Relaxed structures: Pnma YAlO3(100) on R-3m LaSb5O12(10-14)

2 cells of YAlO3(100) on 1 of LaSb5O12(10-14), with [010] along [1-210]; the film is strained by −1.0% and −2.9% in the plane and +1.8% along its normal. The learned potential PET-MAD placed the film on the substrate, for up to three pairs of terminations. DFT then relaxed up to 6 Å on each side of the interface, with the rest of the substrate held and the rest of the film rigid, and the same atoms of each slab alone.

The interface (28 Al, 6 La, 156 O, 30 Sb and 28 Y atoms), relaxed in r2SCAN+rVV10:
248
Lattice="7.285 0 0 0 10.0328 0 0 0 53.76" pbc="T T F"
O 6.77 6.853 6.591
Sb 1.395 6.345 6.874
O 0.045 0.133 7.492
Sb 0.007 2.056 7.56
O 6.149 7.578 7.676
O 1.693 7.929 7.925
O 1.347 5.138 8.463
O 5.78 2.18 8.822
Sb 0.101 8.704 8.789
O 1.456 2.24 8.866
O 5.606 5.07 8.861
La 3.761 3.837 9.071
O 3.626 1.197 9.825
Sb 7.187 5.265 9.97
O 5.926 9.453 9.961
O 1.364 9.505 10.098
O 0.037 7.252 10.175
Sb 5.441 1.246 10.56
Sb 1.82 1.316 10.599
O 3.579 5.37 10.965
Sb 3.642 7.369 10.966
O 4.994 3.119 11.149
O 2.269 3.16 11.151
O 7.256 1.448 11.312
O 5.054 0.375 12.296
Sb 3.637 3.921 12.348
O 5.095 7.429 12.297
O 2.218 7.477 12.325
La 0.008 8.916 12.277
O 2.187 0.461 12.354
O 0 6.421 13.297
O 2.272 4.724 13.5
O 5.013 4.724 13.5
Sb 3.642 0.519 13.704
O 3.642 2.501 13.703
Sb 1.821 6.568 14.045
Sb 5.464 6.568 14.045
O 0 0.602 14.388
Sb 0 2.583 14.387
O 1.371 8.411 14.59
O 5.914 8.411 14.59
O 3.642 6.715 14.794
O 1.438 2.691 15.746
O 5.847 2.691 15.746
La 3.642 4.196 15.764
O 1.438 5.702 15.783
O 5.847 5.702 15.783
Sb 0 9.213 15.764
O 3.642 1.678 16.735
O 1.371 10.014 16.939
O 5.914 10.014 16.939
Sb 0 5.809 17.142
O 0 7.791 17.141
Sb 1.821 1.825 17.484
Sb 5.464 1.825 17.484
O 3.642 5.891 17.826
Sb 3.642 7.873 17.825
O 2.272 3.668 18.029
O 5.013 3.668 18.029
O 0 1.972 18.232
O 2.204 0.959 19.221
O 5.081 0.959 19.221
Sb 3.642 4.47 19.203
O 2.204 7.98 19.184
O 5.081 7.98 19.184
La 0 9.486 19.203
O 0 6.968 20.173
O 2.272 5.271 20.377
O 5.013 5.271 20.377
Sb 3.642 1.066 20.581
O 3.642 3.048 20.579
Sb 1.821 7.114 20.922
Sb 5.464 7.114 20.922
O 0 1.149 21.265
Sb 0 3.13 21.263
O 1.371 8.958 21.467
O 5.914 8.958 21.467
O 3.642 7.261 21.671
O 1.473 3.164 22.577
Sb 7.283 9.765 22.618
O 5.904 3.301 22.694
La 3.65 4.766 22.699
O 1.436 6.237 22.654
O 5.851 6.253 22.66
O 3.69 2.209 23.642
O 1.377 0.507 23.788
O 5.959 0.544 23.837
Sb 0.008 6.332 23.994
O 0.002 8.327 24.009
Sb 1.852 2.354 24.354
Sb 5.512 2.405 24.408
O 2.219 4.253 24.775
O 3.685 6.447 24.799
Sb 3.729 8.447 24.922
O 4.899 4.148 25.068
O 0.057 2.449 25.154
La 0.108 9.885 25.928
O 2.313 1.296 26.007
O 5.208 1.439 26.139
Sb 3.398 5.05 26.185
O 2.162 8.629 26.16
O 5.197 8.372 26.281
O 2.894 3.449 27.247
O 2.158 6.025 27.245
Sb 3.736 1.711 27.312
O 4.73 5.377 27.602
Sb 6.203 6.732 27.587
Y 2.753 8.003 28.217
O 3.671 0.155 28.392
O 4.618 2.557 28.877
O 4.96 7.64 28.92
O 0.602 7.838 28.938
O 0.701 2.75 29.054
Y 2.585 3.806 29.511
O 6.45 5.753 29.586
O 6.345 0.815 29.784
O 2.733 6.502 29.938
Al 4.448 1.107 30.068
Al 4.609 6.274 30.114
Al 0.858 6.394 30.118
Al 0.836 1.322 30.184
O 2.657 1.688 30.243
Y 6.316 3.529 30.207
Y 6.373 8.806 30.415
O 4.245 4.696 30.933
O 1.187 4.793 31.024
O 4.287 9.732 31.161
O 1.088 9.829 31.168
O 4.862 2.219 31.61
O 4.86 7.188 31.634
O 0.563 7.255 31.647
O 0.486 2.277 31.694
Y 2.705 1.132 32.396
Y 2.708 6.14 32.353
O 6.327 4.22 32.517
Al 4.539 3.726 32.672
Al 0.845 3.762 32.702
Al 4.498 8.741 32.713
Al 0.905 8.769 32.718
O 6.339 9.092 32.679
O 2.696 3.367 32.805
O 2.7 8.306 32.862
Y 6.325 1.264 33.071
Y 6.351 6.357 33.117
O 1.199 0.217 33.842
O 4.201 0.206 33.839
O 4.205 5.237 33.785
O 1.189 5.252 33.798
O 0.556 2.746 34.331
O 4.841 2.729 34.309
O 0.574 7.744 34.349
O 4.827 7.732 34.34
Y 2.697 3.813 35.099
Y 2.697 8.829 35.099
O 6.341 0.816 35.313
O 6.341 5.832 35.313
Al 0.877 1.225 35.43
Al 4.52 1.225 35.43
Al 0.877 6.241 35.43
Al 4.52 6.241 35.43
O 2.699 1.634 35.545
O 2.699 6.65 35.545
Y 6.342 3.654 35.758
Y 6.342 8.67 35.758
O 1.195 4.743 36.531
O 4.204 4.745 36.53
O 1.195 9.759 36.531
O 4.204 9.761 36.53
O 0.56 2.236 37.027
O 4.837 2.235 37.027
O 0.56 7.253 37.027
O 4.837 7.251 37.027
Y 2.7 1.144 37.802
Y 2.7 6.16 37.802
O 6.341 4.141 38.014
O 6.341 9.157 38.014
Al 0.877 3.733 38.129
Al 4.52 3.732 38.129
Al 0.877 8.749 38.129
Al 4.52 8.748 38.129
O 2.699 3.323 38.245
O 2.699 8.34 38.245
Y 6.339 1.305 38.459
Y 6.339 6.321 38.459
O 1.195 0.212 39.233
O 4.202 0.214 39.231
O 1.195 5.229 39.233
O 4.202 5.231 39.231
O 0.559 2.723 39.728
O 4.837 2.721 39.728
O 0.559 7.739 39.728
O 4.837 7.737 39.728
Y 2.697 3.813 40.501
Y 2.697 8.829 40.501
O 6.341 0.816 40.714
O 6.341 5.832 40.714
Al 0.877 1.225 40.832
Al 4.52 1.225 40.831
Al 0.877 6.241 40.832
Al 4.52 6.241 40.831
O 2.699 1.634 40.947
O 2.699 6.65 40.947
Y 6.342 3.654 41.159
Y 6.342 8.67 41.159
O 1.195 4.743 41.933
O 4.204 4.745 41.932
O 1.195 9.759 41.933
O 4.204 9.761 41.932
O 0.556 2.241 42.426
O 4.841 2.241 42.426
O 0.556 7.257 42.426
O 4.841 7.258 42.426
Y 2.699 1.151 43.181
Y 2.699 6.167 43.181
O 6.342 4.137 43.447
O 6.342 9.153 43.447
Al 0.89 3.726 43.551
Al 4.508 3.726 43.55
Al 0.89 8.742 43.551
Al 4.508 8.742 43.55
O 2.7 3.322 43.674
O 2.7 8.338 43.674
Y 6.341 1.35 43.891
Y 6.341 6.366 43.891
O 1.17 0.235 44.571
O 4.227 0.235 44.572
O 1.17 5.252 44.571
O 4.227 5.251 44.572
O 0.574 2.705 45.167
O 4.822 2.705 45.168
O 0.574 7.722 45.167
O 4.822 7.721 45.168
Y 2.7 3.786 46.027
Y 2.7 8.803 46.027
Al 0.962 1.114 46.148
Al 4.438 1.115 46.149
Al 0.962 6.131 46.148
Al 4.438 6.131 46.149
O 6.341 1.062 46.303
O 6.341 6.078 46.303
O 2.7 1.632 46.443
O 2.7 6.648 46.443
Y 6.341 3.807 46.593
Y 6.341 8.823 46.593
O 1 4.621 47.165
O 4.397 4.622 47.168
O 1 9.637 47.165
O 4.397 9.638 47.168

The strained slab of Pnma YAlO3(100) alone (28 Al, 84 O and 28 Y atoms), relaxed in r2SCAN+rVV10:
140
Lattice="7.285 0 0 0 10.0328 0 0 0 32" pbc="T T F"
O 0.763 2.84 6.969
O 4.642 2.84 6.969
O 0.762 7.856 6.969
O 4.642 7.856 6.969
Y 2.702 3.664 7.529
Y 2.702 8.68 7.529
O 6.345 0.822 7.68
O 6.345 5.838 7.68
O 2.702 1.378 7.818
O 2.702 6.394 7.817
Al 0.796 1.337 7.981
Al 4.609 1.337 7.981
Al 0.795 6.353 7.981
Al 4.609 6.353 7.981
Y 6.345 3.685 8.095
Y 6.345 8.701 8.095
O 1.178 4.76 8.953
O 4.226 4.76 8.953
O 1.178 9.776 8.953
O 4.226 9.776 8.953
O 0.592 2.213 9.558
O 4.812 2.213 9.558
O 0.592 7.229 9.558
O 4.812 7.23 9.558
Y 2.702 1.099 10.231
Y 2.702 6.115 10.231
O 6.345 4.14 10.451
O 6.345 9.156 10.451
Al 0.868 3.738 10.579
Al 4.537 3.738 10.58
Al 0.868 8.755 10.579
Al 4.537 8.755 10.58
O 2.702 3.33 10.666
O 2.702 8.347 10.666
Y 6.345 1.297 10.954
Y 6.345 6.314 10.954
O 1.199 0.211 11.69
O 4.205 0.211 11.689
O 1.199 5.228 11.69
O 4.205 5.228 11.689
O 0.568 2.727 12.204
O 4.837 2.727 12.204
O 0.568 7.743 12.204
O 4.837 7.744 12.204
Y 2.701 3.809 12.966
Y 2.701 8.826 12.966
O 6.345 0.812 13.179
O 6.345 5.828 13.179
Al 0.881 1.221 13.297
Al 4.524 1.221 13.296
Al 0.881 6.238 13.297
Al 4.524 6.237 13.296
O 2.703 1.63 13.412
O 2.703 6.646 13.412
Y 6.346 3.65 13.624
Y 6.346 8.666 13.624
O 1.199 4.739 14.398
O 4.207 4.741 14.397
O 1.199 9.755 14.398
O 4.207 9.757 14.397
O 0.564 2.233 14.894
O 4.841 2.231 14.894
O 0.564 7.249 14.894
O 4.841 7.248 14.894
Y 2.704 1.14 15.669
Y 2.704 6.156 15.669
O 6.345 4.137 15.88
O 6.345 9.154 15.88
Al 0.881 3.729 15.996
Al 4.524 3.728 15.996
Al 0.881 8.745 15.996
Al 4.524 8.745 15.996
O 2.703 3.32 16.112
O 2.703 8.336 16.112
Y 6.343 1.302 16.326
Y 6.343 6.318 16.326
O 1.199 0.208 17.1
O 4.206 0.211 17.098
O 1.199 5.225 17.1
O 4.206 5.227 17.098
O 0.563 2.719 17.595
O 4.841 2.717 17.595
O 0.563 7.735 17.595
O 4.841 7.734 17.595
Y 2.701 3.809 18.368
Y 2.701 8.826 18.368
O 6.345 0.812 18.581
O 6.345 5.828 18.581
Al 0.881 1.221 18.698
Al 4.524 1.221 18.698
Al 0.881 6.238 18.698
Al 4.524 6.237 18.698
O 2.703 1.63 18.814
O 2.703 6.646 18.814
Y 6.346 3.65 19.026
Y 6.346 8.666 19.026
O 1.199 4.739 19.8
O 4.207 4.741 19.799
O 1.199 9.755 19.8
O 4.207 9.757 19.799
O 0.56 2.237 20.293
O 4.845 2.238 20.293
O 0.56 7.253 20.293
O 4.845 7.254 20.293
Y 2.703 1.147 21.047
Y 2.703 6.163 21.047
O 6.346 4.133 21.313
O 6.346 9.149 21.313
Al 0.894 3.722 21.418
Al 4.512 3.722 21.417
Al 0.894 8.738 21.418
Al 4.512 8.739 21.417
O 2.703 3.318 21.541
O 2.703 8.335 21.541
Y 6.345 1.346 21.757
Y 6.345 6.362 21.757
O 1.174 0.232 22.438
O 4.231 0.231 22.438
O 1.174 5.248 22.438
O 4.231 5.248 22.438
O 0.578 2.702 23.034
O 4.826 2.701 23.034
O 0.578 7.718 23.034
O 4.826 7.718 23.034
Y 2.703 3.783 23.893
Y 2.703 8.799 23.893
Al 0.966 1.111 24.015
Al 4.441 1.111 24.016
Al 0.966 6.127 24.015
Al 4.441 6.127 24.016
O 6.345 1.058 24.17
O 6.345 6.074 24.17
O 2.704 1.628 24.309
O 2.704 6.644 24.309
Y 6.345 3.803 24.46
Y 6.345 8.82 24.46
O 1.004 4.617 25.032
O 4.4 4.618 25.035
O 1.004 9.634 25.032
O 4.4 9.634 25.035
